Relaxed surfaces of Mg5O6Ti2C3Nb2 (P63/mmc)

Miller indices refer to the conventional cell with roughly a = 3.0 Å, c = 45.1 Å. A slab's termination, or an adsorbate's site, needn't be the most stable one. Unless it was free, the lattice is the bulk crystal's, which may come from another functional.

A (0001) slab (12 C, 20 Mg, 8 Nb, 24 O and 8 Ti atoms), relaxed in r2SCAN with the first 58 atoms held:
72
Lattice="3.0378 0 0 0 5.2617 0 0 0 59.9889" pbc="T T F"
Mg 0 0 12.21
Mg 1.519 2.631 12.21
O 1.519 0.877 13.415
O 0 3.508 13.415
Mg 0 1.754 14.62
Mg 1.519 4.385 14.62
O 0 0 15.825
O 1.519 2.631 15.825
Mg 1.519 0.877 17.031
Mg 0 3.508 17.031
O 0 1.754 18.205
O 1.519 4.385 18.205
Ti 0 0 19.633
Ti 1.519 2.631 19.633
C 1.519 0.877 20.727
C 0 3.508 20.727
Nb 0 1.754 22.06
Nb 1.519 4.385 22.06
C 0 0 23.513
C 1.519 2.631 23.513
Nb 0 1.754 24.965
Nb 1.519 4.385 24.965
C 1.519 0.877 26.298
C 0 3.508 26.298
Ti 0 0 27.392
Ti 1.519 2.631 27.392
O 0 1.754 28.82
O 1.519 4.385 28.82
Mg 1.519 0.877 29.994
Mg 0 3.508 29.994
O 0 0 31.2
O 1.519 2.631 31.2
Mg 0 1.754 32.405
Mg 1.519 4.385 32.405
O 1.519 0.877 33.61
O 0 3.508 33.61
Mg 0 0 34.815
Mg 1.519 2.631 34.815
O 0 1.754 36.02
O 1.519 4.385 36.02
Mg 1.519 0.877 37.225
Mg 0 3.508 37.225
O 0 0 38.429
O 1.519 2.631 38.429
Mg 0 1.754 39.635
Mg 1.519 4.385 39.635
O 1.519 0.877 40.809
O 0 3.508 40.809
Ti 0 0 42.238
Ti 1.519 2.631 42.238
C 0 1.754 43.332
C 1.519 4.385 43.332
Nb 1.519 0.877 44.665
Nb 0 3.508 44.665
C 0 0 46.117
C 1.519 2.631 46.117
Nb 1.519 0.877 47.57
Nb 0 3.508 47.57
Mg 1.519 4.303 7.795
O 0 5.188 8.54
O 1.519 2.709 8.747
Mg 1.519 0.981 9.703
Mg 0 3.447 9.876
O 0 1.738 11.039
O 1.519 4.399 11.045
C 0 1.734 48.888
C 1.519 4.401 48.9
Ti 1.519 2.657 50.018
Ti 0 5.219 50.08
O 0 3.44 51.207
O 1.519 1.002 51.362
Mg 0 1.848 52.444

A (1 0 -1 10) slab (30 C, 50 Mg, 20 Nb, 60 O and 20 Ti atoms), relaxed in r2SCAN with the first 80 atoms held:
180
Lattice="3.0378 0 0 0 52.3065 0 0 0 28.4566" pbc="T T F"
Mg 1.519 23.825 11.651
O 0 22.343 11.802
O 0 1.653 11.938
Mg 1.519 20.86 11.954
O 0 40.068 11.971
Mg 0 47.014 11.954
O 0 19.378 12.106
Mg 1.519 17.895 12.258
Nb 1.519 35.413 12.306
C 1.519 4.274 12.448
O 0 16.413 12.41
O 1.519 42.566 12.41
Mg 1.519 49.537 12.408
Mg 1.519 14.93 12.562
O 0 13.474 12.729
Ti 1.519 11.799 12.769
Ti 0 37.952 12.769
O 0 45.09 12.864
Mg 0 52.062 12.863
C 0 10.412 12.976
C 0 7.122 13.091
Nb 1.519 8.819 13.064
Nb 0 31.579 13.119
C 1.519 33.275 13.091
C 1.519 29.986 13.206
Mg 1.519 40.642 13.32
O 1.519 47.614 13.318
Ti 1.519 2.446 13.414
Ti 0 28.599 13.414
O 1.519 26.924 13.454
Mg 0 25.468 13.621
C 0 36.124 13.734
O 1.519 23.984 13.772
Mg 0 43.167 13.774
O 0 50.138 13.772
Nb 0 4.984 13.877
Mg 0 22.502 13.924
O 1.519 21.02 14.076
O 1.519 0.329 14.212
Mg 0 19.537 14.228
O 1.519 38.745 14.245
Mg 1.519 45.69 14.228
O 1.519 18.055 14.38
Mg 0 16.572 14.532
Nb 0 34.09 14.58
C 0 2.95 14.722
O 1.519 15.09 14.684
O 0 41.243 14.684
Mg 0 48.214 14.682
Mg 0 13.606 14.836
Ti 0 10.475 15.043
O 1.519 12.151 15.003
Ti 1.519 36.629 15.043
O 1.519 43.767 15.138
Mg 1.519 50.739 15.137
Nb 0 7.496 15.338
C 1.519 9.088 15.25
C 1.519 5.799 15.365
Nb 1.519 30.256 15.393
C 0 31.952 15.365
C 0 28.663 15.48
Mg 0 39.319 15.593
O 0 46.291 15.592
Ti 0 1.123 15.688
O 0 25.6 15.727
Ti 1.519 27.276 15.688
Mg 1.519 24.145 15.895
O 0 22.661 16.046
C 1.519 34.801 16.008
Mg 1.519 41.843 16.048
O 1.519 48.814 16.046
Nb 1.519 3.661 16.15
Mg 1.519 21.179 16.198
O 0 19.696 16.35
Mg 1.519 18.214 16.502
O 0 37.422 16.519
Mg 0 44.367 16.502
O 0 51.313 16.485
O 0 16.732 16.654
Mg 1.519 15.249 16.806
O 0 4.086 7.733
Mg 0 2.321 8.593
C 1.519 32.581 8.573
Nb 0 34.262 8.591
Ti 1.519 4.879 8.702
C 1.519 35.72 8.676
O 1.519 49.893 8.662
Ti 0 31.218 8.896
O 1.519 29.504 8.993
Mg 0 50.924 8.98
O 0 0.551 9.237
Mg 0 28.063 9.169
O 1.519 26.571 9.289
C 0 38.797 9.307
Nb 0 7.535 9.353
Mg 0 45.482 9.384
Mg 0 25.1 9.459
O 1.519 23.615 9.564
Mg 0 22.139 9.747
O 1.519 3.001 9.759
Nb 0 36.854 9.815
O 1.519 20.651 9.858
Mg 1.519 48.483 9.885
Mg 0 19.184 10.047
C 0 5.587 10.104
O 1.519 17.694 10.163
O 0 43.834 10.329
Mg 0 16.241 10.356
Ti 1.519 39.29 10.441
O 1.519 46.366 10.402
C 1.519 8.533 10.476
O 1.519 14.77 10.493
Mg 1.519 0.753 10.591
C 1.519 11.786 10.559
Ti 0 13.147 10.674
Nb 0 10.242 10.832
C 0 34.558 10.777
C 0 31.315 10.922
Nb 1.519 32.911 10.856
Ti 0 3.749 11.125
Ti 1.519 29.919 11.128
Mg 0 42.064 11.114
O 0 48.76 11.116
O 0 28.235 11.235
Mg 1.519 26.775 11.376
C 1.519 37.444 11.39
O 0 25.291 11.537
Mg 1.519 44.43 11.516
Nb 1.519 6.299 11.556
O 1.519 51.47 11.693
O 1.519 39.911 16.764
O 0 13.784 16.919
Nb 1.519 32.776 16.901
Mg 1.519 46.951 16.94
C 1.519 1.63 17.067
Mg 1.519 12.299 17.081
O 0 10.84 17.221
Ti 1.519 9.155 17.329
Ti 0 35.326 17.331
O 0 42.621 17.34
Mg 0 49.317 17.342
C 0 7.76 17.534
Nb 1.519 6.163 17.601
Nb 0 28.832 17.624
C 0 4.517 17.679
Ti 0 25.927 17.782
C 1.519 27.288 17.898
Mg 1.519 38.322 17.865
O 1.519 24.304 17.963
C 1.519 30.541 17.98
Ti 1.519 52.091 18.016
Mg 0 22.833 18.1
O 1.519 45.014 18.055
O 0 47.547 18.127
O 1.519 21.381 18.294
Mg 0 19.891 18.409
C 0 33.487 18.352
Nb 0 2.22 18.641
O 1.519 18.423 18.598
Mg 1.519 42.898 18.572
Mg 0 16.936 18.71
O 1.519 36.073 18.698
O 1.519 15.459 18.893
Mg 0 13.974 18.998
C 0 0.278 19.149
Nb 0 31.54 19.104
Mg 0 45.899 19.072
O 1.519 12.503 19.167
O 0 38.523 19.22
Mg 0 11.011 19.288
O 1.519 9.57 19.464
Mg 0 40.457 19.477
Ti 0 7.857 19.56
C 1.519 3.355 19.78
Ti 1.519 34.196 19.754
O 1.519 41.488 19.795
Nb 0 4.813 19.865
C 1.519 6.494 19.884
Mg 0 36.753 19.864
O 0 34.988 20.724

A (1 0 -1 13) slab (30 C, 50 Mg, 20 Nb, 60 O and 20 Ti atoms), relaxed in r2SCAN with the first 62 atoms held:
180
Lattice="3.0378 0 0 1.5189 56.6881 0 0 0 25.1879" pbc="T T F"
O 3.038 30.433 10.62
Mg 1.519 31.924 10.648
O 3.038 33.389 10.657
Ti 1.519 35.057 10.819
C 3.038 36.459 10.78
O 1.519 46.617 10.767
Mg 3.038 51.063 10.832
Nb 1.519 38.051 10.885
O 1.519 55.533 10.914
Mg 1.519 3.315 10.998
C 3.038 7.85 11.13
C 3.038 39.738 11.062
Ti 1.519 44.42 11.304
O 3.038 49.044 11.504
Mg 1.519 53.514 11.586
O 1.519 1.295 11.669
Ti 3.038 5.92 11.868
C 1.519 42.489 12.043
C 1.519 10.601 12.111
Mg 3.038 47.024 12.175
Nb 3.038 12.288 12.288
O 1.519 51.495 12.258
Mg 3.038 55.964 12.341
O 3.038 3.723 12.405
C 1.519 13.88 12.392
Ti 3.038 15.282 12.353
O 1.519 16.95 12.515
Mg 3.038 18.415 12.524
Nb 1.519 8.384 12.633
O 1.519 19.906 12.553
Mg 3.038 21.396 12.58
O 1.519 22.886 12.608
Mg 3.038 24.376 12.635
Nb 1.519 40.368 12.637
O 1.519 25.866 12.663
Mg 3.038 27.356 12.69
O 1.519 28.846 12.718
Mg 3.038 30.337 12.746
O 1.519 31.802 12.755
Ti 3.038 33.47 12.917
C 1.519 34.872 12.878
O 3.038 45.029 12.865
Mg 1.519 49.476 12.93
Nb 3.038 36.464 12.983
O 3.038 53.945 13.012
Mg 3.038 1.728 13.096
C 1.519 6.263 13.228
C 1.519 38.151 13.16
Ti 3.038 42.832 13.402
O 1.519 47.457 13.602
Mg 3.038 51.926 13.684
O 1.519 56.396 13.767
Ti 1.519 4.332 13.966
C 3.038 40.902 14.141
C 3.038 9.014 14.209
Mg 1.519 45.437 14.273
Nb 1.519 10.701 14.386
O 3.038 49.907 14.356
Mg 1.519 54.377 14.439
O 1.519 2.135 14.503
C 3.038 12.293 14.491
Ti 1.519 13.695 14.451
O 1.519 4.174 7.483
Mg 1.519 56.341 7.508
Ti 3.038 8.948 7.75
C 1.519 45.52 7.884
Mg 3.038 5.112 7.966
C 1.519 13.866 7.979
C 1.519 17.1 8.016
Nb 3.038 15.483 8.131
Mg 3.038 49.931 8.106
O 1.519 54.572 8.248
O 3.038 7.089 8.29
Ti 3.038 18.424 8.345
Mg 1.519 2.515 8.368
Nb 1.519 11.799 8.37
O 1.519 20.082 8.371
Mg 3.038 21.545 8.419
O 1.519 23.017 8.419
Mg 3.038 24.505 8.481
O 1.519 25.985 8.471
Mg 3.038 27.479 8.527
O 1.519 28.963 8.509
O 1.519 31.96 8.546
Nb 1.519 43.668 8.503
Mg 3.038 30.472 8.558
Mg 3.038 33.468 8.603
O 1.519 34.93 8.617
C 1.519 38.064 8.59
O 1.519 0.401 8.694
Ti 3.038 36.639 8.75
Nb 3.038 39.685 8.848
O 3.038 48.148 8.843
Mg 1.519 52.698 8.789
C 1.519 9.501 8.947
C 1.519 41.271 9.039
Ti 3.038 46.216 8.97
O 1.519 50.645 9.292
Mg 3.038 55.01 9.489
O 3.038 2.727 9.668
Ti 1.519 7.434 9.782
C 3.038 12.178 9.943
C 3.038 44.105 9.896
O 3.038 53.016 10.14
Nb 1.519 13.922 10.169
Mg 1.519 48.548 10.166
Mg 3.038 0.818 10.284
C 3.038 15.469 10.263
Ti 1.519 16.882 10.257
O 3.038 18.528 10.413
O 1.519 5.45 10.471
Nb 3.038 10.016 10.47
Mg 1.519 20.021 10.456
O 3.038 21.471 10.502
Mg 1.519 22.969 10.519
Nb 3.038 41.931 10.513
O 3.038 24.445 10.555
Mg 1.519 25.94 10.569
O 3.038 27.431 10.607
Mg 1.519 28.929 10.602
O 3.038 15.382 14.544
Mg 1.519 16.858 14.592
O 3.038 18.355 14.601
Mg 1.519 19.844 14.648
Nb 3.038 6.826 14.746
O 3.038 21.336 14.659
Mg 1.519 22.822 14.698
O 3.038 24.313 14.715
Mg 1.519 25.788 14.751
O 3.038 27.285 14.768
Mg 1.519 28.734 14.815
Nb 3.038 38.741 14.807
O 1.519 43.246 14.786
O 3.038 30.226 14.857
Ti 1.519 31.872 15.014
C 3.038 33.287 15.003
O 1.519 52.563 15.048
Nb 1.519 34.834 15.098
Mg 3.038 48.052 15.093
Mg 1.519 0.222 15.152
C 3.038 36.579 15.332
C 3.038 4.654 15.375
Ti 1.519 41.338 15.49
O 3.038 45.765 15.596
O 3.038 54.878 16.028
C 1.519 7.475 16.237
Ti 3.038 2.576 16.336
C 1.519 39.264 16.338
Mg 3.038 52.52 16.295
O 3.038 0.646 16.434
Nb 3.038 9.067 16.423
O 1.519 48.135 16.448
Ti 3.038 12.113 16.518
O 1.519 13.85 16.627
Mg 3.038 15.301 16.622
C 1.519 10.689 16.68
O 1.519 16.81 16.676
Mg 3.038 18.299 16.677
O 1.519 19.795 16.742
Mg 3.038 21.283 16.734
Nb 1.519 5.12 16.761
O 1.519 22.772 16.797
Mg 3.038 24.253 16.79
O 1.519 25.739 16.851
Mg 3.038 27.212 16.852
O 1.519 28.673 16.899
Ti 3.038 30.332 16.926
Nb 1.519 36.956 16.898
O 3.038 41.688 16.915
Mg 1.519 46.274 16.878
Mg 1.519 49.997 16.884
Mg 3.038 43.876 17.032
Nb 3.038 33.276 17.136
Mg 1.519 55.543 17.137
C 1.519 31.655 17.253
C 1.519 34.889 17.289
C 1.519 3.269 17.408
O 3.038 51.028 17.366
Ti 3.038 39.872 17.511
O 1.519 44.598 17.79

A (1 0 -1 13) slab (30 C, 50 Mg, 20 Nb, 60 O and 20 Ti atoms), relaxed in r2SCAN with the first 64 atoms held:
180
Lattice="3.0378 0 0 1.5189 56.6881 0 0 0 25.0711" pbc="T T F"
O 3.038 5.427 10.592
Mg 1.519 6.917 10.62
O 3.038 8.406 10.647
Nb 3.038 22.908 10.622
Nb 1.519 47.613 10.618
Mg 1.519 9.896 10.675
O 3.038 11.386 10.702
Mg 1.519 12.877 10.731
O 3.038 14.343 10.74
O 1.519 27.57 10.85
Ti 1.519 16.011 10.902
C 3.038 17.412 10.863
Mg 3.038 32.016 10.914
Nb 1.519 19.004 10.967
O 1.519 36.486 10.997
C 3.038 20.692 11.144
Mg 3.038 40.957 11.08
C 1.519 45.492 11.212
Ti 1.519 25.373 11.387
O 3.038 29.997 11.586
Mg 1.519 34.467 11.669
O 3.038 38.937 11.751
Ti 1.519 43.561 11.951
C 1.519 23.442 12.125
C 3.038 48.242 12.193
Mg 3.038 27.977 12.257
O 1.519 32.448 12.341
Mg 3.038 36.918 12.423
Nb 1.519 49.93 12.37
Ti 1.519 52.923 12.436
O 1.519 41.364 12.488
C 3.038 51.522 12.475
O 1.519 0.86 12.635
O 3.038 54.591 12.598
Mg 1.519 56.057 12.607
Mg 3.038 2.349 12.663
O 1.519 3.839 12.69
Mg 3.038 5.329 12.718
O 1.519 6.819 12.745
Nb 1.519 21.321 12.72
Nb 3.038 46.026 12.716
Mg 3.038 8.309 12.773
O 1.519 9.799 12.8
Mg 3.038 11.29 12.829
O 1.519 12.755 12.838
O 3.038 25.983 12.948
Ti 3.038 14.423 13
C 1.519 15.825 12.961
Mg 1.519 30.429 13.012
Nb 3.038 17.417 13.065
O 3.038 34.899 13.095
C 1.519 19.105 13.242
Mg 1.519 39.369 13.178
C 3.038 43.905 13.31
Ti 3.038 23.786 13.485
O 1.519 28.41 13.684
Mg 3.038 32.88 13.767
O 1.519 37.35 13.849
Ti 3.038 41.974 14.049
C 3.038 21.855 14.223
C 1.519 46.655 14.291
Mg 1.519 26.39 14.355
O 3.038 30.861 14.439
Nb 3.038 48.343 14.468
O 3.038 32.7 7.39
O 3.038 41.847 7.52
Mg 1.519 37.304 7.696
Ti 1.519 46.616 7.856
C 1.519 26.479 7.981
Mg 1.519 42.806 7.985
Mg 1.519 33.529 8.126
C 3.038 51.492 8.071
C 3.038 54.735 8.099
Nb 1.519 53.118 8.216
Mg 3.038 31.067 8.301
O 1.519 35.567 8.287
O 1.519 44.745 8.363
Ti 1.519 56.061 8.428
O 1.519 1.033 8.452
Mg 3.038 2.502 8.493
O 1.519 3.972 8.483
Mg 3.038 5.472 8.531
O 1.519 6.954 8.517
O 3.038 38.236 8.482
Mg 3.038 40.236 8.479
Nb 3.038 49.421 8.48
Mg 3.038 8.451 8.577
O 1.519 9.937 8.571
Mg 3.038 11.436 8.631
O 1.519 12.923 8.629
Nb 1.519 24.645 8.583
Mg 3.038 14.428 8.686
O 1.519 15.891 8.701
C 1.519 19.027 8.68
Ti 3.038 17.601 8.833
Nb 3.038 20.659 8.935
O 3.038 29.067 8.88
C 1.519 22.227 9.14
Ti 3.038 27.235 9.063
C 3.038 47.139 9.066
O 1.519 31.408 9.548
Mg 3.038 35.666 9.577
O 1.519 40.368 9.768
Ti 3.038 45.076 9.867
C 3.038 25.053 9.994
C 1.519 49.81 10.044
Mg 1.519 29.566 10.237
Nb 3.038 51.558 10.256
C 1.519 53.108 10.348
Ti 3.038 54.522 10.34
O 3.038 33.979 10.402
Mg 1.519 38.442 10.404
Mg 1.519 0.98 10.535
O 3.038 43.084 10.55
O 1.519 56.17 10.495
O 3.038 2.434 10.58
Mg 1.519 3.938 10.583
Mg 1.519 35.349 14.417
O 3.038 39.889 14.535
C 1.519 49.918 14.575
Ti 3.038 51.322 14.567
O 1.519 53.02 14.636
Mg 1.519 0.795 14.731
O 3.038 2.289 14.741
Mg 3.038 54.493 14.676
O 1.519 55.995 14.685
Mg 1.519 3.774 14.781
O 3.038 5.266 14.797
Mg 1.519 6.741 14.834
Nb 1.519 44.479 14.814
O 3.038 8.236 14.85
Mg 1.519 9.687 14.897
O 3.038 11.175 14.937
Nb 3.038 19.684 14.885
Ti 1.519 12.82 15.097
C 3.038 14.235 15.085
O 1.519 24.29 15.07
Mg 3.038 29.063 15.108
O 1.519 33.561 15.133
Nb 1.519 15.783 15.182
Mg 3.038 37.911 15.224
C 3.038 17.522 15.416
C 1.519 42.323 15.465
Ti 1.519 22.165 15.6
O 3.038 26.601 15.85
O 3.038 35.869 16.159
C 3.038 45.116 16.32
C 1.519 20.18 16.43
O 1.519 29.129 16.429
Mg 3.038 33.646 16.382
Ti 1.519 40.281 16.435
Mg 3.038 24.667 16.468
Mg 1.519 31.125 16.539
O 1.519 38.346 16.482
Nb 1.519 46.707 16.508
Ti 1.519 49.744 16.607
O 3.038 51.49 16.716
Mg 1.519 52.945 16.711
O 1.519 0.749 16.824
Mg 3.038 2.235 16.816
Nb 3.038 42.809 16.847
C 3.038 48.324 16.767
O 3.038 54.452 16.764
Mg 1.519 55.94 16.76
O 1.519 3.725 16.88
Mg 3.038 5.205 16.872
O 1.519 6.691 16.934
Mg 3.038 8.163 16.934
O 1.519 9.623 16.981
Ti 3.038 11.282 17.008
Nb 1.519 17.904 16.986
O 3.038 22.645 17.004
Mg 1.519 27.37 17.001
Nb 3.038 14.22 17.219
Mg 1.519 36.56 17.206
C 1.519 12.605 17.338
O 3.038 32.029 17.261
C 1.519 15.835 17.374
C 3.038 40.955 17.507
Ti 3.038 20.789 17.615

A (10-18) slab (30 C, 50 Mg, 20 Nb, 60 O and 20 Ti atoms), relaxed in r2SCAN with the first 88 atoms held:
180
Lattice="3.0378 0 0 0 49.8679 0 0 0 29.0903" pbc="T T F"
C 0 6.85 11.746
Mg 0 35.875 11.716
C 1.519 0.689 11.78
O 1.519 17.514 11.874
Mg 1.519 38.43 11.938
Nb 1.519 5.271 11.978
C 0 3.584 12.16
Mg 0 16.051 12.16
C 0 28.518 12.16
Mg 0 40.985 12.16
Nb 1.519 26.831 12.342
O 1.519 14.589 12.447
Mg 1.519 43.54 12.382
C 1.519 31.413 12.541
C 0 25.253 12.575
Mg 0 46.096 12.605
Mg 0 13.126 12.733
O 0 34.07 12.81
Ti 1.519 23.891 12.908
Ti 1.519 48.825 12.908
O 1.519 11.664 13.02
O 1.519 36.598 13.02
Nb 0 1.527 13.137
O 0 22.226 13.1
O 0 39.153 13.242
Mg 0 10.201 13.306
Mg 1.519 20.791 13.4
O 1.519 41.707 13.464
O 1.519 8.766 13.605
Nb 1.519 29.465 13.568
O 0 19.328 13.686
O 0 44.262 13.686
Ti 0 7.101 13.797
Ti 0 32.035 13.797
O 1.519 46.79 13.895
Mg 1.519 17.866 13.972
C 1.519 5.739 14.131
Mg 1.519 34.764 14.101
C 0 49.447 14.165
O 0 16.403 14.259
Mg 0 37.32 14.323
Nb 0 4.161 14.363
C 1.519 2.474 14.545
Mg 1.519 14.941 14.545
C 1.519 27.408 14.545
Mg 1.519 39.875 14.545
Nb 0 25.721 14.727
O 0 13.478 14.832
Mg 0 42.43 14.767
C 0 30.303 14.926
C 1.519 24.143 14.96
Mg 1.519 44.985 14.99
Mg 1.519 12.016 15.118
O 1.519 32.96 15.195
Ti 0 22.78 15.293
Ti 0 47.714 15.293
O 0 10.554 15.405
O 0 35.488 15.405
Nb 1.519 0.417 15.522
O 1.519 21.116 15.485
O 1.519 38.042 15.627
Mg 1.519 9.09 15.691
Mg 0 19.681 15.785
O 0 40.597 15.849
O 0 7.656 15.99
Nb 0 28.355 15.953
O 1.519 18.218 16.071
O 1.519 43.152 16.071
Ti 1.519 5.991 16.183
Ti 1.519 30.925 16.183
O 0 45.679 16.28
Mg 0 16.755 16.357
C 0 4.629 16.516
Mg 0 33.654 16.486
C 1.519 48.336 16.55
O 1.519 15.293 16.644
Nb 1.519 3.051 16.748
Mg 1.519 36.21 16.708
C 0 1.364 16.93
Mg 0 13.831 16.93
C 0 26.298 16.93
Mg 0 38.764 16.93
Nb 1.519 24.61 17.112
O 1.519 12.368 17.217
Mg 1.519 41.319 17.152
C 0 23.032 17.345
C 1.519 29.193 17.311
Mg 0 43.875 17.375
Nb 1.519 29.07 7.596
C 0 30.516 7.553
C 0 27.393 7.724
C 1.519 33.58 7.747
Mg 0 46.619 7.975
Ti 1.519 26.066 8.175
O 0 24.371 8.418
O 0 36.219 8.355
Nb 1.519 31.802 8.549
Mg 1.519 22.954 8.731
Ti 0 34.424 8.674
O 1.519 45.684 8.676
O 0 21.483 8.991
Mg 1.519 20.033 9.298
Mg 1.519 36.875 9.333
O 0 48.154 9.275
O 0 18.566 9.534
C 1.519 29.545 9.745
Mg 1.519 17.115 9.844
Mg 0 39.655 9.777
Nb 0 27.936 9.978
Mg 1.519 44.172 10
O 0 15.645 10.094
C 0 32.499 10.061
C 1.519 26.352 10.184
Mg 1.519 47.116 10.257
Mg 1.519 14.197 10.415
Ti 0 24.984 10.507
O 1.519 35.08 10.529
Ti 0 49.705 10.524
O 0 37.744 10.642
O 0 12.723 10.667
Nb 1.519 2.569 10.841
O 1.519 23.32 10.776
O 1.519 40.211 10.939
Mg 1.519 11.285 10.991
Mg 0 21.878 11.047
O 0 43.14 10.953
Nb 0 30.56 11.166
O 0 9.827 11.264
O 1.519 20.416 11.347
Ti 1.519 33.199 11.306
O 1.519 45.529 11.448
Ti 1.519 8.217 11.615
Mg 0 18.959 11.603
O 0 47.995 11.735
O 0 31.755 17.355
Mg 0 10.923 17.488
Ti 1.519 21.665 17.475
O 1.519 34.22 17.642
O 1.519 9.466 17.743
O 0 20.054 17.826
Ti 1.519 46.551 17.784
Nb 0 49.19 17.925
Mg 0 8.004 18.043
Mg 1.519 18.597 18.1
O 0 36.609 18.137
Nb 1.519 27.313 18.249
O 1.519 39.538 18.151
O 1.519 6.562 18.314
O 0 17.159 18.423
O 0 42.006 18.448
Ti 0 4.898 18.584
Ti 0 30.045 18.566
O 1.519 44.669 18.561
Mg 1.519 15.685 18.675
Mg 1.519 32.634 18.833
C 1.519 3.53 18.906
O 0 14.237 18.996
C 0 47.25 19.029
Nb 0 1.946 19.113
Mg 1.519 35.578 19.09
Mg 1.519 12.766 19.246
C 1.519 0.337 19.345
Mg 0 40.095 19.313
O 0 11.316 19.556
Mg 1.519 9.848 19.792
O 0 31.596 19.815
Mg 1.519 42.875 19.758
O 0 8.399 20.1
Mg 1.519 6.927 20.36
O 1.519 34.066 20.415
Ti 0 45.326 20.416
Nb 1.519 47.948 20.542
O 0 5.511 20.672
O 0 43.531 20.735
Ti 1.519 3.816 20.915
Mg 0 33.131 21.115
C 1.519 46.17 21.343
C 0 2.489 21.367
Nb 1.519 0.811 21.494
C 0 49.233 21.537

A (10-19) slab (30 C, 50 Mg, 20 Nb, 60 O and 20 Ti atoms), relaxed in r2SCAN with the first 74 atoms held:
180
Lattice="3.0378 0 0 1.5189 51.034 0 0 0 28.0101" pbc="T T F"
O 1.519 23.94 11.663
O 1.519 46.712 11.71
Ti 1.519 5.355 11.828
Mg 3.038 22.466 11.881
Ti 1.519 39.576 11.933
O 1.519 20.991 12.098
O 3.038 49.253 12.051
Nb 3.038 7.912 12.178
Mg 3.038 19.517 12.316
O 3.038 0.761 12.392
Mg 3.038 42.288 12.363
O 1.519 18.043 12.534
C 3.038 34.919 12.463
Nb 1.519 33.225 12.566
O 1.519 3.276 12.72
C 3.038 31.638 12.725
Mg 1.519 44.831 12.705
Mg 3.038 16.568 12.751
O 1.519 15.121 12.984
Ti 1.519 30.261 12.994
C 1.519 37.793 12.979
Mg 3.038 47.372 13.046
C 3.038 5.917 13.113
Ti 3.038 13.449 13.098
O 3.038 28.59 13.108
Mg 1.519 27.143 13.34
C 1.519 12.073 13.367
O 3.038 40.434 13.372
Mg 1.519 49.914 13.387
Nb 3.038 10.485 13.526
C 1.519 8.792 13.628
O 3.038 25.667 13.557
Mg 1.519 1.422 13.729
O 1.519 42.95 13.699
Mg 1.519 24.193 13.775
Nb 1.519 35.799 13.914
O 3.038 22.719 13.993
O 3.038 45.491 14.04
Ti 3.038 4.134 14.159
Mg 1.519 21.245 14.211
Ti 3.038 38.356 14.263
O 3.038 19.771 14.429
O 1.519 48.033 14.382
Nb 1.519 6.691 14.508
Mg 1.519 18.297 14.647
Mg 1.519 41.068 14.694
O 3.038 50.574 14.723
C 1.519 33.698 14.794
O 3.038 16.822 14.865
Nb 3.038 32.005 14.897
Mg 3.038 43.61 15.035
O 3.038 2.055 15.05
Mg 1.519 15.347 15.082
C 1.519 30.417 15.055
O 3.038 13.9 15.314
Ti 3.038 29.041 15.324
C 3.038 36.573 15.309
C 1.519 4.697 15.444
Ti 1.519 12.228 15.428
O 1.519 27.369 15.439
Mg 1.519 46.152 15.376
C 3.038 10.852 15.698
Mg 3.038 25.922 15.671
O 1.519 39.214 15.703
Mg 3.038 48.693 15.718
Nb 1.519 9.265 15.856
O 1.519 24.447 15.888
C 3.038 7.571 15.959
O 3.038 41.729 16.03
Mg 3.038 0.202 16.059
Mg 3.038 22.973 16.106
Nb 3.038 34.578 16.245
O 1.519 21.499 16.324
O 1.519 44.271 16.371
Mg 3.038 0.69 6.738
O 3.038 50.622 6.893
O 3.038 2.439 7.384
Nb 1.519 35.7 7.912
C 3.038 37.161 7.932
C 3.038 34.018 7.976
Mg 1.519 46.929 8.263
Mg 1.519 2.855 8.389
O 1.519 5.454 8.445
Ti 1.519 32.67 8.362
C 1.519 40.267 8.431
O 3.038 30.964 8.537
Mg 3.038 49.87 8.599
Mg 1.519 29.53 8.779
O 3.038 28.048 8.969
Nb 1.519 38.349 9.02
Mg 1.519 26.583 9.207
O 3.038 47.832 9.192
O 1.519 45.313 9.254
Ti 3.038 6.032 9.362
O 3.038 25.106 9.375
Ti 3.038 40.811 9.541
Mg 1.519 23.642 9.616
O 3.038 22.161 9.798
O 1.519 50.285 9.788
Nb 1.519 9.008 9.882
Mg 1.519 20.703 10.05
C 1.519 36.094 10.082
Mg 1.519 43.559 10.08
O 1.519 2.039 10.183
O 3.038 19.219 10.233
Nb 3.038 34.448 10.24
C 1.519 32.86 10.383
Mg 3.038 45.96 10.402
Mg 1.519 17.777 10.49
O 3.038 4.62 10.634
C 3.038 39.008 10.572
C 1.519 7.145 10.691
O 3.038 16.309 10.693
Ti 3.038 31.475 10.65
O 1.519 29.799 10.836
Mg 1.519 48.604 10.806
C 3.038 13.326 10.892
Ti 1.519 14.697 10.945
Mg 1.519 0.217 10.971
C 3.038 10.058 10.961
Mg 3.038 28.342 11.041
O 1.519 41.625 11.073
Mg 3.038 2.615 11.248
Nb 1.519 11.798 11.232
O 1.519 26.868 11.272
O 3.038 44.109 11.393
Mg 3.038 25.398 11.459
Nb 3.038 37.019 11.544
Ti 1.519 2.89 16.537
Mg 3.038 20.04 16.52
Ti 1.519 37.11 16.613
O 1.519 18.572 16.714
O 3.038 46.938 16.689
Nb 3.038 5.467 16.884
Mg 3.038 17.103 16.944
O 1.519 15.63 17.142
Mg 3.038 40.092 17.117
O 1.519 49.403 17.07
Nb 1.519 30.66 17.181
O 1.519 0.884 17.34
Mg 3.038 14.154 17.376
C 3.038 32.386 17.406
Mg 3.038 43.501 17.413
Ti 1.519 27.775 17.477
C 3.038 29.137 17.532
O 1.519 12.697 17.584
O 3.038 26.167 17.73
C 1.519 35.309 17.68
Ti 3.038 11.02 17.769
C 3.038 3.484 17.867
Mg 1.519 24.706 17.933
Mg 1.519 47.429 17.875
C 1.519 9.635 18.037
O 3.038 37.888 17.956
Nb 3.038 8.045 18.178
O 3.038 23.266 18.189
C 1.519 6.403 18.341
Mg 3.038 50.071 18.347
Mg 1.519 21.784 18.369
Nb 1.519 33.401 18.515
O 1.519 40.247 18.535
O 3.038 20.329 18.611
Mg 1.519 18.855 18.778
Ti 3.038 1.68 18.938
O 3.038 17.395 19.021
Ti 3.038 35.974 19.083
Mg 1.519 38.469 19.129
Mg 1.519 15.917 19.2
O 3.038 42.938 19.203
Nb 1.519 4.157 19.413
O 3.038 14.453 19.447
Mg 1.519 41.923 19.41
Mg 1.519 12.97 19.638
O 3.038 11.535 19.882
C 1.519 2.239 20.029
Ti 1.519 9.831 20.054
O 1.519 36.782 20.057
C 3.038 8.482 20.447
C 3.038 5.343 20.495
Nb 1.519 6.806 20.513
